Relaxed structures: Fm-3m PbTe(100) on Fm-3m LuN(100)

1 cell of PbTe(100) on 2 of LuN(100), with [01-1] along [001]; the film is strained by +2.5% and +2.5% in the plane and −0.2% along its normal. The learned potential PET-MAD placed the film on the substrate, for up to three pairs of terminations. DFT then relaxed up to 6 Å on each side of the interface, with the rest of the substrate held and the rest of the film rigid, and the same atoms of each slab alone.

The interface (20 Lu, 20 N, 7 Pb and 7 Te atoms), relaxed in r2SCAN+rVV10:
54
Lattice="3.3346 3.3346 0 -3.3346 3.3346 0 0 0 57.6" pbc="T T F"
N 0.001 0.001 6.971
Lu -1.666 1.668 6.97
N 0.001 3.335 6.971
Lu -1.666 5.002 6.97
N -1.667 1.67 9.252
N 1.667 1.67 9.252
Lu -3.333 3.334 9.271
Lu 0.001 3.334 9.271
N 0 0 11.612
Lu -1.667 1.667 11.612
Lu 1.667 1.667 11.612
N 0 3.335 11.612
Lu 0 0 13.97
N -1.667 1.667 13.97
N 1.667 1.667 13.97
Lu 0 3.335 13.97
N 0 0 16.327
Lu -1.667 1.667 16.327
Lu 1.667 1.667 16.327
N 0 3.335 16.327
Lu 0 0 18.685
N -1.667 1.667 18.685
N 1.667 1.667 18.685
Lu 0 3.335 18.685
N 0 0 21.043
Lu -1.667 1.667 21.043
Lu 1.667 1.667 21.043
N 0 3.335 21.043
Lu 0 0 23.401
N -1.667 1.667 23.401
N 1.667 1.667 23.401
Lu 0 3.335 23.401
Lu -1.664 1.664 25.755
N -3.329 3.33 25.77
N -0.005 3.34 25.757
Lu -1.664 4.999 25.755
N 1.64 1.695 27.985
Lu -3.326 3.326 28.043
N -1.653 1.654 28.062
Lu 0.006 3.329 28.098
Pb -1.014 1.021 31.119
Te -0.735 4.077 31.214
Te -0.642 0.647 34.279
Pb -0.549 3.892 34.361
Pb -0.625 0.638 37.597
Te -0.626 3.972 37.597
Te -0.625 0.638 40.844
Pb -0.626 3.972 40.844
Pb -0.625 0.638 44.091
Te -0.626 3.972 44.091
Te 2.71 3.958 47.42
Pb -0.614 3.97 47.518
Pb -0.628 0.656 50.464
Te -0.627 3.963 50.611

The strained slab of Fm-3m PbTe(100) alone (7 Pb and 7 Te atoms), relaxed in r2SCAN+rVV10:
14
Lattice="3.3346 3.3346 0 -3.3346 3.3346 0 0 0 33.6" pbc="T T F"
Te -0.534 3.876 7.043
Pb -0.688 0.698 7.169
Pb -0.573 3.922 10.149
Te -0.559 0.56 10.214
Pb -0.6 0.606 13.543
Te -0.6 3.94 13.543
Te -0.6 0.606 16.789
Pb -0.6 3.94 16.789
Pb -0.6 0.606 20.036
Te -0.6 3.94 20.036
Te 2.735 3.926 23.366
Pb -0.588 3.938 23.464
Pb -0.603 0.624 26.41
Te -0.602 3.931 26.557
